Relaxed structures from a DFT study of H at the asymmetric 82° grain boundary (-1 3 -2)/(-1 0 1) in C54 TiSi2

They can include metastable forms and reference structures, such as a clean host or a free molecule. Learned potentials proposed many of the starting structures, and made any amorphous part.

A form of the boundary (H8Si120Ti60), relaxed in r2SCAN:
188
Lattice="8.2465 0 0.0023 0.0123 9.7648 0.0022 2.1586 1.7642 31.5478" pbc="T T T"
Si 2.743 6.407 0.541
Si 5.522 6.373 0.487
Ti 8.257 6.393 0.52
Si 0.686 8.847 0.539
Si 3.466 8.822 0.489
Ti 6.195 8.828 0.517
Si 3.46 2.079 1.53
Si 1.4 4.52 1.535
Si 0.682 2.107 1.588
Ti 6.192 2.094 1.568
Ti 4.131 4.535 1.572
Si 6.863 4.554 1.588
Si 7.592 0.2 2.548
Ti 2.075 0.222 2.597
Si 4.801 0.235 2.616
Si 1.422 7.533 2.552
Ti 4.151 7.545 2.587
Si 6.877 7.563 2.613
Ti 2.09 3.266 3.634
Si 7.592 3.253 3.603
Si 5.536 5.68 3.621
Ti 8.278 5.704 3.638
Si 4.818 3.266 3.673
Si 2.754 5.724 3.677
Si 0.689 1.39 4.638
Si 3.477 1.363 4.623
Ti 6.214 1.36 4.635
Si 5.54 8.676 4.634
Si 2.768 8.706 4.687
Ti 8.282 8.697 4.662
Si 0.68 4.449 5.734
Si 3.482 4.427 5.704
Ti 6.199 4.451 5.735
Si 1.42 6.818 5.72
Si 6.872 6.895 5.746
Ti 4.143 6.878 5.829
Si 7.601 2.522 6.588
Si 4.815 2.534 6.712
Ti 2.063 2.582 6.748
Si 1.446 9.844 6.659
Ti 4.204 9.831 6.725
Si 6.911 9.85 6.744
Si 7.587 5.601 7.756
Si 2.684 8.046 7.779
Ti 2.134 5.592 7.926
Si 4.905 5.641 7.903
Si 5.59 7.987 7.906
Ti 8.314 8.015 7.854
Si 2.813 1.136 8.578
Si 3.608 3.56 8.562
Ti 6.225 3.633 8.623
Si 5.689 1.136 8.659
Ti 8.3 1.28 8.652
Si 8.801 3.721 8.652
H 8.875 9.359 9.105
H 7.095 7.96 9.237
H 3.266 6.319 9.351
H 2.91 8.685 9.417
Ti 4.125 9.802 10.433
Ti 2.085 2.549 10.53
Ti 4.154 5.032 10.505
Si 7.894 7.273 10.516
Ti 2.22 7.42 10.503
Si 4.893 2.528 10.615
Si 1.383 5.026 10.644
Si 6.919 4.968 10.589
Si 4.925 7.444 10.609
Si 7.505 2.55 10.692
Si 1.293 9.87 10.659
Si 6.909 9.913 10.651
Si 3.428 1.362 12.624
Si 2.858 3.821 12.628
Si 3.469 6.261 12.64
Ti 6.275 6.328 12.586
Ti 8.266 8.724 12.619
Si 5.522 8.75 12.645
Ti 6.206 1.433 12.717
Si 9.004 1.413 12.707
Si 5.509 3.879 12.679
Ti 8.309 3.878 12.674
Si 9.049 6.308 12.711
Si 2.843 8.687 12.659
Ti 4.177 2.682 14.718
Ti 2.133 5.118 14.723
Si 4.904 5.123 14.74
Si 7.578 5.134 14.749
Si 1.402 7.571 14.747
Ti 4.177 7.555 14.716
Si 6.961 7.576 14.727
Ti 2.128 10.009 14.72
Si 4.906 10.005 14.745
Si 7.575 10.017 14.738
Si 1.402 2.683 14.751
Si 6.964 2.702 14.762
Si 2.851 1.519 16.809
Si 5.521 1.532 16.802
Ti 8.298 1.527 16.827
Si 3.465 3.96 16.82
Ti 6.249 3.981 16.83
Si 9.024 3.965 16.8
Si 2.848 6.402 16.798
Si 5.522 6.413 16.807
Ti 8.293 6.418 16.824
Si 3.463 8.834 16.785
Ti 6.25 8.855 16.829
Si 9.025 8.853 16.796
Si 1.377 5.229 18.835
Si 1.423 10.123 18.84
Ti 4.22 10.104 18.83
Ti 2.16 2.812 18.928
Si 4.904 2.786 18.902
Si 7.583 2.849 18.888
Si 6.958 5.275 18.907
Ti 2.117 7.659 18.872
Si 4.918 7.657 18.867
Si 7.568 7.715 18.918
Si 6.999 10.174 18.923
Ti 4.151 5.208 18.961
Si 3.517 1.623 20.896
Si 9.133 1.666 20.888
Si 5.502 4.092 20.938
Si 9.043 6.51 20.903
Si 2.921 8.986 20.855
Si 5.533 9.008 20.932
Ti 8.206 4.116 21.043
Si 2.532 4.263 21.03
Ti 6.272 6.504 21.041
Si 3.507 6.568 20.957
Ti 8.342 8.987 21.017
Ti 6.301 1.734 21.114
H 7.516 2.852 22.129
H 7.161 5.217 22.196
H 3.331 3.576 22.309
H 1.552 2.177 22.441
Si 1.625 7.815 22.895
Ti 4.201 7.904 22.924
Ti 2.126 10.256 22.895
Si 4.738 10.4 22.888
Si 6.819 7.976 22.985
Si 7.614 10.4 22.969
Si 4.836 3.549 23.641
Si 5.522 5.895 23.643
Ti 8.292 5.944 23.62
Ti 2.112 3.522 23.692
Si 7.743 3.491 23.767
Si 2.839 5.935 23.791
Si 3.515 1.687 24.803
Ti 6.222 1.705 24.822
Si 5.611 9.002 24.835
Ti 8.363 8.955 24.799
Si 8.98 1.692 24.888
Si 2.825 9.014 24.958
Ti 6.284 4.658 25.718
Si 3.554 4.641 25.801
Si 9.006 4.718 25.827
Ti 4.227 7.085 25.811
Si 6.945 7.11 25.843
Si 9.747 7.087 25.813
Ti 2.145 2.839 26.884
Si 7.659 2.83 26.859
Si 4.886 2.86 26.913
Si 9.738 10.147 26.908
Ti 4.213 10.176 26.912
Si 6.949 10.173 26.924
Ti 2.149 5.833 27.908
Si 7.673 5.813 27.869
Si 4.891 5.856 27.925
Si 2.834 8.283 27.943
Si 5.608 8.27 27.874
Ti 8.336 8.27 27.912
Si 3.55 3.973 28.934
Si 5.625 11.301 28.931
Ti 6.275 3.991 28.96
Si 9.005 4.003 28.995
Si 2.834 11.337 28.999
Ti 8.352 11.314 28.95
Si 3.564 6.982 29.958
Ti 6.296 7.001 29.975
Si 9.026 7.017 30.012
Ti 4.234 9.442 29.979
Si 9.744 9.429 29.959
Si 6.966 9.457 30.017
Ti 4.232 2.708 31.03
Si 9.74 2.69 31.008
Ti 2.169 5.143 31.027
Si 7.683 5.129 31.006
Si 6.96 2.714 31.057
Si 4.904 5.163 31.06

A form of the boundary (H8Si120Ti60), relaxed in r2SCAN:
188
Lattice="8.2465 0 -0.002 0.0123 9.7648 -0.0023 2.0459 1.6694 31.4851" pbc="T T T"
Si 2.743 6.407 0.542
Si 5.523 6.374 0.488
Ti 8.258 6.392 0.52
Si 0.686 8.847 0.538
Si 3.467 8.821 0.488
Ti 6.196 8.828 0.518
Si 3.459 2.08 1.53
Si 1.4 4.522 1.537
Si 0.682 2.109 1.589
Ti 6.19 2.095 1.566
Ti 4.129 4.537 1.572
Si 6.863 4.553 1.587
Si 7.594 0.201 2.547
Ti 2.072 0.222 2.596
Si 4.801 0.235 2.613
Si 1.423 7.535 2.558
Ti 4.153 7.545 2.585
Si 6.878 7.561 2.61
Ti 2.087 3.267 3.633
Si 7.592 3.254 3.602
Si 5.534 5.684 3.622
Ti 8.281 5.704 3.639
Si 4.815 3.27 3.672
Si 2.753 5.726 3.677
Si 3.473 1.365 4.62
Ti 6.213 1.36 4.631
Si 5.545 8.673 4.634
Si 0.691 1.389 4.65
Si 2.774 8.708 4.686
Ti 8.284 8.698 4.663
Si 3.473 4.43 5.693
Si 0.687 4.458 5.741
Ti 6.19 4.451 5.728
Si 6.889 6.883 5.723
Si 1.432 6.85 5.754
Ti 4.153 6.888 5.85
Si 7.605 2.527 6.579
Si 4.806 2.538 6.7
Si 1.441 9.801 6.668
Ti 4.216 9.833 6.704
Si 6.908 9.841 6.74
Ti 2.067 2.566 6.753
Si 7.529 5.595 7.729
Ti 2.132 5.619 7.921
Si 4.876 5.629 7.929
Ti 8.351 7.971 7.916
Si 2.823 8.122 7.928
Si 5.622 7.968 7.954
Si 3.582 3.529 8.546
Si 2.732 1.007 8.565
Si 5.646 1.156 8.634
Ti 8.256 1.268 8.635
Ti 6.215 3.628 8.616
Si 8.791 3.719 8.647
H 0.946 6.596 8.985
H 7.765 9.322 9.038
H 3.193 6.245 9.394
H 1.187 8.631 9.442
Ti 2.076 7.377 10.399
Ti 4.127 9.766 10.396
Ti 2.067 2.497 10.489
Ti 4.129 4.974 10.495
Si 7.581 7.343 10.527
Si 4.89 7.399 10.501
Si 4.859 2.481 10.595
Si 6.915 4.912 10.616
Si 6.901 9.835 10.577
Si 7.473 2.504 10.679
Si 1.377 4.934 10.679
Si 1.368 9.844 10.679
Si 3.398 1.302 12.592
Si 2.803 3.763 12.611
Si 3.394 6.219 12.601
Ti 6.172 6.271 12.573
Si 8.918 6.272 12.634
Si 2.773 8.632 12.6
Si 5.445 8.699 12.597
Ti 8.213 8.699 12.61
Ti 6.165 1.366 12.678
Si 8.948 1.379 12.691
Si 5.456 3.811 12.665
Ti 8.253 3.823 12.678
Si 1.34 2.627 14.736
Ti 4.117 2.626 14.696
Si 6.898 2.649 14.737
Ti 2.059 5.067 14.684
Si 4.835 5.069 14.713
Si 7.513 5.083 14.732
Si 1.338 7.514 14.696
Ti 4.116 7.504 14.674
Si 6.906 7.521 14.698
Ti 2.07 9.948 14.677
Si 4.851 9.95 14.708
Si 7.514 9.967 14.719
Si 3.399 8.778 16.749
Si 8.957 8.8 16.75
Si 2.783 1.46 16.767
Si 5.446 1.476 16.778
Ti 8.227 1.479 16.809
Si 3.391 3.906 16.788
Ti 6.181 3.923 16.812
Si 8.959 3.913 16.79
Si 2.784 6.343 16.754
Si 5.462 6.358 16.773
Ti 8.238 6.36 16.802
Ti 6.18 8.801 16.79
Ti 2.043 7.604 18.808
Si 4.841 7.615 18.82
Si 1.349 10.047 18.795
Ti 4.132 10.061 18.808
Ti 2.084 2.727 18.876
Si 4.851 2.727 18.889
Si 7.524 2.795 18.886
Si 1.379 5.155 18.852
Ti 4.125 5.156 18.913
Si 6.903 5.207 18.885
Si 7.494 7.664 18.875
Si 6.899 10.125 18.894
Si 8.929 1.582 20.807
Si 8.92 6.492 20.807
Si 2.824 8.922 20.807
Si 3.396 1.591 20.909
Si 3.382 6.514 20.87
Si 5.438 8.946 20.891
Si 5.407 4.028 20.985
Si 2.716 4.084 20.959
Ti 6.168 6.452 20.991
Ti 8.23 8.929 20.997
Ti 6.17 1.66 21.09
Ti 8.221 4.049 21.087
H 9.11 2.796 22.044
H 7.104 5.182 22.092
H 2.532 2.104 22.448
H 9.351 4.831 22.501
Si 1.506 7.708 22.839
Ti 4.082 7.799 22.87
Si 6.715 7.898 22.94
Ti 2.041 10.158 22.851
Si 4.651 10.27 22.852
Si 7.565 10.42 22.921
Si 4.675 3.459 23.532
Si 7.474 3.304 23.558
Ti 1.946 3.456 23.57
Si 5.42 5.798 23.557
Ti 8.165 5.808 23.565
Si 2.768 5.831 23.757
Si 3.389 1.585 24.746
Ti 8.23 8.861 24.733
Ti 6.081 1.593 24.782
Si 8.855 1.625 24.818
Si 5.491 8.888 24.786
Si 2.692 8.9 24.907
Ti 6.144 4.539 25.636
Si 8.865 4.576 25.732
Si 9.61 6.968 25.745
Si 3.408 4.543 25.763
Ti 4.107 6.976 25.758
Si 6.824 6.996 25.793
Ti 2.013 2.729 26.823
Si 7.523 2.719 26.8
Si 9.606 10.037 26.836
Si 4.752 2.754 26.852
Ti 4.084 10.067 26.855
Si 6.824 10.062 26.866
Ti 2.016 5.723 27.847
Si 7.544 5.701 27.809
Si 5.482 8.157 27.814
Si 4.763 5.743 27.864
Si 2.705 8.173 27.884
Ti 8.21 8.159 27.853
Si 3.419 3.866 28.876
Ti 6.144 3.882 28.901
Si 8.874 3.892 28.928
Si 2.703 11.226 28.939
Si 5.496 11.192 28.873
Ti 8.225 11.204 28.89
Si 3.434 6.873 29.899
Ti 6.167 6.889 29.914
Si 8.897 6.904 29.949
Ti 4.107 9.332 29.92
Si 9.615 9.318 29.897
Si 6.838 9.346 29.956
Si 9.611 2.58 30.948
Si 7.554 5.02 30.944
Ti 4.101 2.599 30.968
Si 6.83 2.605 30.998
Ti 2.039 5.034 30.966
Si 4.774 5.053 30.998

A form of the boundary (H8Si120Ti60), relaxed in r2SCAN:
188
Lattice="8.2465 0 -0.0051 0.0123 9.7648 -0.0076 2.0841 1.7719 31.5077" pbc="T T T"
Si 2.743 6.407 0.542
Si 5.523 6.374 0.487
Ti 8.257 6.393 0.52
Si 0.686 8.848 0.539
Si 3.466 8.822 0.49
Ti 6.195 8.828 0.518
Si 3.46 2.078 1.529
Si 1.4 4.52 1.534
Si 0.682 2.107 1.588
Ti 6.191 2.093 1.566
Ti 4.131 4.534 1.571
Si 6.862 4.552 1.586
Si 7.593 0.2 2.548
Ti 2.074 0.222 2.599
Si 4.802 0.235 2.617
Si 1.421 7.534 2.553
Ti 4.152 7.546 2.589
Si 6.878 7.564 2.612
Ti 2.087 3.268 3.633
Si 7.589 3.252 3.601
Si 5.536 5.679 3.615
Ti 8.278 5.703 3.637
Si 4.817 3.266 3.672
Si 2.753 5.724 3.672
Si 0.687 1.393 4.639
Si 3.475 1.364 4.622
Ti 6.214 1.357 4.64
Si 5.547 8.674 4.635
Si 2.774 8.706 4.689
Ti 8.284 8.702 4.663
Si 3.477 4.432 5.692
Si 0.672 4.451 5.733
Ti 6.193 4.452 5.729
Si 1.414 6.821 5.721
Si 6.884 6.894 5.735
Ti 4.157 6.881 5.831
Si 7.597 2.524 6.588
Si 4.806 2.542 6.707
Ti 2.059 2.585 6.74
Si 1.437 9.845 6.658
Ti 4.221 9.835 6.715
Si 6.913 9.839 6.762
Si 7.536 5.603 7.74
Si 2.73 8.079 7.75
Ti 2.117 5.621 7.934
Si 4.886 5.633 7.902
Ti 8.338 7.991 7.881
Si 5.635 7.97 7.969
Si 2.803 1.129 8.556
Si 3.587 3.56 8.557
Ti 6.213 3.635 8.621
Si 5.671 1.144 8.651
Ti 8.29 1.278 8.651
Si 8.788 3.731 8.653
H 0.979 6.721 9.015
H 8.819 9.349 9.138
H 3.243 6.319 9.346
H 2.862 8.674 9.387
Ti 4.083 9.804 10.423
Ti 2.067 2.528 10.518
Ti 4.137 5.025 10.498
Ti 2.14 7.396 10.454
Si 4.95 7.449 10.541
Si 7.624 7.448 10.473
Si 4.867 2.522 10.606
Si 6.925 4.965 10.597
Si 6.858 9.861 10.588
Si 7.477 2.537 10.685
Si 1.391 4.968 10.663
Si 1.285 9.875 10.672
Si 3.393 1.343 12.613
Si 2.822 3.805 12.621
Si 3.411 6.255 12.614
Ti 6.204 6.317 12.57
Si 8.946 6.314 12.631
Si 2.788 8.67 12.633
Si 5.458 8.741 12.628
Ti 8.223 8.735 12.625
Ti 6.171 1.406 12.691
Si 8.961 1.414 12.7
Si 5.469 3.857 12.67
Ti 8.265 3.865 12.676
Si 1.352 2.672 14.743
Ti 4.129 2.671 14.704
Si 6.913 2.691 14.744
Ti 2.077 5.108 14.697
Si 4.853 5.112 14.722
Si 7.528 5.124 14.735
Ti 4.126 7.544 14.693
Si 1.345 7.553 14.714
Si 6.916 7.562 14.709
Ti 2.077 9.992 14.698
Si 4.857 9.993 14.725
Si 7.524 10.009 14.73
Si 2.799 1.503 16.78
Si 5.467 1.519 16.785
Ti 8.246 1.521 16.812
Si 3.407 3.95 16.802
Ti 6.198 3.969 16.817
Si 8.979 3.959 16.797
Si 2.796 6.388 16.775
Si 5.471 6.4 16.789
Ti 8.247 6.404 16.813
Si 3.411 8.821 16.767
Ti 6.194 8.841 16.806
Si 8.971 8.84 16.767
Ti 2.058 7.647 18.835
Si 4.855 7.655 18.84
Si 1.363 10.098 18.811
Ti 4.152 10.106 18.82
Ti 2.1 2.777 18.886
Si 4.865 2.772 18.882
Si 7.536 2.842 18.877
Si 1.378 5.198 18.879
Ti 4.12 5.195 18.94
Si 6.913 5.258 18.896
Si 7.502 7.707 18.889
Si 6.931 10.169 18.897
Si 9.038 1.637 20.838
Si 8.933 6.545 20.847
Si 2.847 8.975 20.825
Si 3.466 1.651 20.922
Si 3.399 6.547 20.913
Si 5.457 8.99 20.905
Si 2.699 4.064 21.038
Si 5.373 4.063 20.969
Ti 6.187 6.487 21.013
Ti 8.256 8.985 20.993
Ti 6.24 1.708 21.087
Ti 8.184 4.116 21.056
H 7.462 2.838 22.123
H 7.08 5.193 22.164
H 1.504 2.163 22.372
H 9.344 4.791 22.496
Si 1.536 7.782 22.857
Ti 4.111 7.878 22.889
Ti 2.034 10.234 22.859
Si 4.653 10.369 22.859
Si 6.737 7.952 22.954
Si 7.521 10.383 22.954
Si 4.689 3.542 23.541
Ti 1.985 3.522 23.629
Si 5.438 5.879 23.608
Ti 8.206 5.891 23.577
Si 7.594 3.433 23.761
Si 2.787 5.909 23.77
Si 3.41 1.673 24.748
Ti 6.103 1.677 24.795
Ti 8.264 8.927 24.771
Si 5.518 8.97 24.803
Si 8.886 1.667 24.853
Si 2.727 8.988 24.922
Ti 6.166 4.632 25.679
Si 3.44 4.618 25.775
Si 8.909 4.691 25.789
Ti 4.131 7.06 25.782
Si 6.847 7.08 25.819
Si 9.651 7.061 25.777
Ti 2.039 2.811 26.848
Si 7.55 2.806 26.821
Si 4.776 2.838 26.875
Si 6.849 10.148 26.889
Si 9.637 10.119 26.871
Ti 4.109 10.156 26.87
Si 7.571 5.788 27.838
Si 5.506 8.246 27.839
Ti 2.046 5.81 27.873
Si 4.787 5.833 27.895
Ti 8.236 8.244 27.877
Si 2.735 8.26 27.91
Si 3.445 3.948 28.898
Ti 6.172 3.966 28.921
Si 5.522 11.277 28.894
Ti 8.249 11.29 28.912
Si 8.903 3.978 28.957
Si 2.731 11.312 28.962
Si 3.461 6.96 29.925
Ti 6.193 6.978 29.94
Ti 4.132 9.419 29.944
Si 9.642 9.405 29.923
Si 8.924 6.993 29.977
Si 6.863 9.434 29.981
Ti 4.129 2.684 30.992
Si 6.857 2.69 31.02
Si 9.638 2.665 30.971
Ti 2.066 5.119 30.99
Si 4.801 5.139 31.023
Si 7.58 5.105 30.969

The guest in the perfect crystal (HSi96Ti48), relaxed in r2SCAN:
145
Lattice="12.6842 0 0 5.9324 12.5747 0 -0.2075 6.6507 12.6045" pbc="T T T"
Si 8.388 1.794 0.061
Si 6.139 5.99 0.06
Si 16.571 10.182 0.063
Si 12.484 3.969 0.454
Si 10.231 8.16 0.454
Si 7.98 12.354 0.455
Ti 6.14 3.262 0.592
Ti 3.889 7.454 0.594
Ti 14.321 11.646 0.592
Ti 12.482 1.243 0.987
Ti 10.233 5.434 0.99
Ti 7.981 9.626 0.987
Si 3.89 4.728 1.125
Si 14.322 8.921 1.126
Si 12.07 13.111 1.124
Si 10.229 2.707 1.518
Si 7.981 6.899 1.516
Si 5.728 11.093 1.519
Si 3.889 2.105 1.637
Si 14.327 6.295 1.64
Si 12.071 10.489 1.637
Si 7.978 4.278 2.031
Si 5.728 8.467 2.034
Si 16.163 12.659 2.03
Ti 1.639 3.57 2.167
Ti 12.071 7.763 2.169
Ti 9.82 11.955 2.169
Ti 7.978 1.551 2.561
Ti 5.73 5.742 2.562
Ti 16.163 9.934 2.564
Si 12.073 5.038 2.701
Si 9.821 9.227 2.7
Si 7.569 13.418 2.705
Si 5.727 3.016 3.092
Si 3.48 7.208 3.094
Si 13.911 11.4 3.092
Si 12.071 2.415 3.207
Si 9.82 6.605 3.212
Si 7.568 10.798 3.21
Si 3.48 4.586 3.602
Si 13.912 8.776 3.605
Si 11.662 12.967 3.603
Ti 9.82 3.878 3.742
Ti 7.57 8.069 3.742
Ti 5.321 12.263 3.745
Ti 13.913 6.051 4.138
Ti 11.66 10.243 4.139
Ti 9.409 14.432 4.137
Si 7.569 5.343 4.276
Si 5.319 9.536 4.276
Si 15.746 13.724 4.272
Si 1.226 3.324 4.665
Si 11.662 7.516 4.669
Si 9.408 11.701 4.669
Si 7.566 2.719 4.785
Si 5.32 6.912 4.787
Si 15.749 11.101 4.787
Si 11.66 4.897 5.178
Si 9.413 9.082 5.177
Si 7.157 13.286 5.198
Ti 5.318 4.186 5.318
Ti 3.066 8.377 5.318
Ti 13.501 12.566 5.319
Ti 9.412 6.357 5.712
Ti 7.161 10.546 5.709
Ti 17.577 14.747 5.699
Si 11.255 14.033 5.844
Si 3.07 5.654 5.85
Si 13.501 9.841 5.852
Si 9.401 3.633 6.24
Si 7.162 7.82 6.241
Si 4.899 12.016 6.238
Si 9.015 15.623 6.349
Si 13.501 7.22 6.363
Si 11.255 11.408 6.366
Si 7.16 5.201 6.755
Si 4.907 9.388 6.754
Si 15.342 13.582 6.756
Ti 0.819 4.495 6.894
Ti 11.251 8.682 6.895
Ti 9.008 12.871 6.917
Ti 4.911 6.666 7.289
Ti 15.343 10.854 7.288
Ti 13.092 15.048 7.288
Si 11.25 5.96 7.428
Si 9.001 10.133 7.424
Si 6.663 14.42 7.421
Si 2.658 8.131 7.819
Si 13.097 12.319 7.822
Si 10.849 16.518 7.822
Si 9.002 7.522 7.939
Si 6.715 11.667 7.928
Si 17.162 15.928 7.935
Si 2.661 5.516 8.33
Si 13.094 9.697 8.33
H 8.089 13.682 8.267
Si 10.876 13.897 8.327
Ti 8.999 4.801 8.47
Ti 6.746 8.98 8.467
Ti 4.506 13.184 8.469
Ti 13.093 6.973 8.865
Ti 10.839 11.164 8.868
Ti 8.587 15.359 8.859
Si 6.749 6.263 9.004
Si 4.496 10.45 9.005
Si 14.934 14.647 9.003
Si 10.847 8.433 9.397
Si 6.334 16.827 9.397
Si 4.498 7.831 9.515
Si 14.938 12.024 9.514
Si 8.623 12.476 9.473
Si 12.686 16.215 9.516
Si 10.841 5.815 9.909
Si 8.59 9.955 9.911
Si 6.314 14.213 9.939
Ti 2.25 9.297 10.046
Ti 10.432 17.682 10.046
Ti 12.691 13.49 10.052
Ti 8.592 7.273 10.441
Ti 6.349 11.475 10.433
Ti 16.775 15.665 10.441
Si 2.248 6.569 10.581
Si 12.687 10.761 10.58
Si 10.432 14.949 10.574
Si 6.338 8.742 10.971
Si 4.088 12.935 10.972
Si 14.525 17.126 10.972
Si 12.684 8.142 11.092
Si 10.472 12.344 11.108
Si 8.18 16.526 11.09
Si 6.341 6.118 11.483
Si 4.093 10.313 11.483
Si 14.529 14.507 11.484
Ti 10.435 9.605 11.624
Ti 8.184 13.794 11.621
Ti 5.93 17.992 11.623
Ti 4.09 7.586 12.016
Ti 14.527 11.779 12.016
Ti 12.273 15.97 12.015
Si 10.433 6.881 12.156
Si 8.183 11.065 12.161
Si 5.925 15.271 12.166
Si 1.842 9.051 12.547
Si 10.023 17.434 12.547
Si 12.289 13.251 12.556

The guest in the perfect crystal (HSi96Ti48), relaxed in r2SCAN:
145
Lattice="12.6842 0 0 5.9324 12.5747 0 -0.2075 6.6507 12.6045" pbc="T T T"
Si 8.385 1.797 0.077
Si 6.135 5.986 0.08
Si 16.567 10.179 0.076
Si 12.48 3.97 0.469
Si 10.228 8.161 0.47
Si 7.982 12.352 0.466
Ti 6.136 3.263 0.607
Ti 3.884 7.453 0.608
Ti 14.318 11.644 0.608
Ti 12.478 1.242 1.001
Ti 10.229 5.434 1.003
Ti 7.978 9.625 0.998
Si 3.885 4.728 1.141
Si 14.318 8.918 1.14
Si 12.069 13.11 1.139
Si 10.228 2.707 1.534
Si 7.977 6.898 1.534
Si 5.725 11.089 1.539
Si 3.888 2.105 1.647
Si 14.32 6.295 1.652
Si 12.067 10.487 1.65
Si 7.978 4.275 2.046
Si 5.725 8.465 2.047
Si 16.158 12.657 2.048
Ti 1.635 3.57 2.184
Ti 12.068 7.76 2.183
Ti 9.818 11.951 2.18
Ti 7.978 1.548 2.578
Ti 5.727 5.74 2.579
Ti 16.16 9.931 2.578
Si 12.069 5.034 2.716
Si 9.817 9.225 2.715
Si 7.573 13.42 2.699
Si 5.727 3.014 3.107
Si 3.475 7.206 3.108
Si 13.908 11.396 3.108
Si 12.069 2.411 3.228
Si 9.817 6.602 3.227
Si 7.568 10.793 3.225
Si 3.478 4.582 3.618
Si 13.909 8.774 3.619
Si 11.661 12.964 3.617
Ti 9.819 3.876 3.759
Ti 7.566 8.067 3.758
Ti 5.315 12.258 3.756
Ti 9.412 14.429 4.144
Ti 13.91 6.049 4.152
Ti 11.659 10.238 4.153
Si 7.567 5.342 4.291
Si 5.315 9.533 4.292
Si 15.751 13.726 4.294
Si 1.229 3.317 4.69
Si 11.657 7.51 4.684
Si 9.412 11.702 4.681
Si 7.564 2.715 4.802
Si 5.316 6.91 4.802
Si 15.747 11.102 4.802
Si 11.657 4.892 5.196
Si 9.408 9.081 5.194
Si 7.176 13.273 5.155
Ti 5.317 4.184 5.334
Ti 3.065 8.376 5.332
Ti 13.499 12.566 5.334
Ti 9.407 6.357 5.727
Ti 7.159 10.544 5.725
Ti 17.595 14.735 5.729
Si 3.07 5.652 5.859
Si 13.5 9.843 5.866
Si 11.25 14.029 5.863
Si 9.395 3.633 6.253
Si 7.157 7.82 6.258
Si 4.905 12.004 6.256
Si 13.501 7.227 6.375
Si 11.25 11.409 6.378
Si 9.027 15.605 6.358
Si 7.157 5.199 6.77
Si 4.906 9.386 6.772
Si 15.341 13.582 6.772
Ti 0.814 4.498 6.915
Ti 11.248 8.684 6.909
Ti 8.993 12.873 6.909
Ti 4.907 6.663 7.304
Ti 15.343 10.855 7.303
Ti 13.09 15.044 7.304
Si 11.241 5.964 7.444
Si 9.001 10.144 7.44
Si 6.743 14.167 7.419
Si 2.658 8.131 7.834
Si 13.091 12.32 7.835
Si 10.848 16.513 7.837
Si 17.138 15.916 7.943
Si 8.995 7.525 7.954
Si 6.75 11.669 7.968
H 6.933 15.766 8.204
Si 2.674 5.527 8.34
Si 13.091 9.698 8.346
Si 10.842 13.885 8.343
Ti 8.996 4.8 8.485
Ti 6.747 8.984 8.486
Ti 4.506 13.187 8.484
Ti 13.092 6.973 8.878
Ti 10.84 11.16 8.88
Ti 8.581 15.341 8.861
Si 6.746 6.261 9.02
Si 4.495 10.453 9.021
Si 14.928 14.647 9.02
Si 10.839 8.438 9.41
Si 8.594 12.613 9.419
Si 6.264 16.905 9.444
Si 4.498 7.833 9.531
Si 14.931 12.025 9.528
Si 12.681 16.214 9.529
Si 10.822 5.833 9.932
Si 8.591 9.998 9.923
Si 6.324 14.156 9.969
Ti 2.246 9.299 10.061
Ti 12.678 13.49 10.06
Ti 10.427 17.68 10.061
Ti 8.588 7.278 10.456
Ti 6.339 11.46 10.464
Ti 16.777 15.661 10.452
Si 2.248 6.574 10.595
Si 12.681 10.764 10.594
Si 10.427 14.95 10.597
Si 6.338 8.74 10.988
Si 4.085 12.928 10.989
Si 14.52 17.126 10.987
Si 12.68 8.146 11.105
Si 10.434 12.331 11.106
Si 8.164 16.527 11.09
Si 6.338 6.117 11.498
Si 4.087 10.309 11.5
Si 14.522 14.503 11.497
Ti 10.43 9.605 11.638
Ti 8.182 13.794 11.64
Ti 5.921 18.001 11.654
Ti 4.089 7.584 12.031
Ti 14.522 11.777 12.03
Ti 12.27 15.968 12.029
Si 10.423 6.883 12.178
Si 8.182 11.068 12.172
Si 5.923 15.267 12.18
Si 1.838 9.052 12.562
Si 12.273 13.242 12.562
Si 10.018 17.429 12.559
